Relaxed point defects in Sr6Mg19Al4 (F-43m)

Each is one defect in a periodic cell, named by the atoms that it adds and removes. Nearby atoms may have rearranged, and its site needn't be the most stable one. Unless it was free, the lattice is the bulk crystal's, which may come from another functional.

One interstitial H atom (Al8HMg38Sr12, net moment 0.9 μB), relaxed in r2SCAN with the lattice free:
59
Lattice="-7.2657 0 7.2657 7.2657 0 7.2657 0 14.6222 0" pbc="T T T"
Mg 1.785 5.467 1.818
Mg 1.747 9.094 1.78
Al 2.591 2.6 2.624
Mg 2.519 12.057 2.552
Sr -0.019 14.609 2.921
Mg 3.614 0.047 3.647
Mg 0.05 3.627 3.644
Mg 3.614 7.226 3.647
Mg -0.087 10.968 3.644
Sr -0.019 7.298 4.295
Al 4.637 2.6 4.67
Mg -2.551 4.744 4.747
Al 2.59 4.662 4.671
Al -2.628 9.934 4.671
Mg 2.514 9.852 4.747
Mg 4.71 12.057 4.743
Mg -1.794 1.749 5.504
Mg 1.792 1.779 5.469
Mg 5.443 5.467 5.476
Mg 5.482 9.094 5.515
Mg -1.83 12.816 5.469
Mg 1.757 12.847 5.504
Mg 3.617 3.627 7.211
Mg -3.654 10.968 7.211
Sr 7.247 2.928 7.28
Mg -3.654 3.627 7.349
Sr -0.019 4.274 7.28
Sr -3.004 7.298 7.28
Sr 2.966 7.298 7.28
Mg 7.247 7.298 7.28
Sr -0.019 10.322 7.28
Mg 3.617 10.968 7.349
Sr 7.247 11.668 7.28
Sr -4.377 14.609 7.28
Mg -0.019 14.609 7.28
Sr 4.34 14.609 7.28
H 7.247 14.609 7.28
Mg 5.482 5.502 9.045
Mg 1.757 1.749 9.056
Mg -1.83 1.779 9.091
Mg 5.443 9.129 9.083
Mg -1.794 12.847 9.056
Mg 1.792 12.816 9.091
Mg 4.71 2.539 9.817
Mg 2.514 4.744 9.813
Mg -2.551 9.852 9.813
Al -2.628 4.662 9.889
Al 2.59 9.934 9.889
Al 4.637 11.995 9.89
Sr -0.019 7.298 10.265
Mg -0.087 3.627 10.915
Mg 3.614 7.37 10.913
Mg 0.05 10.968 10.915
Mg 3.614 14.549 10.913
Sr -0.019 14.609 11.639
Al 2.591 11.995 11.935
Mg 2.519 2.539 12.008
Mg 1.785 9.129 12.742
Mg 1.747 5.502 12.78
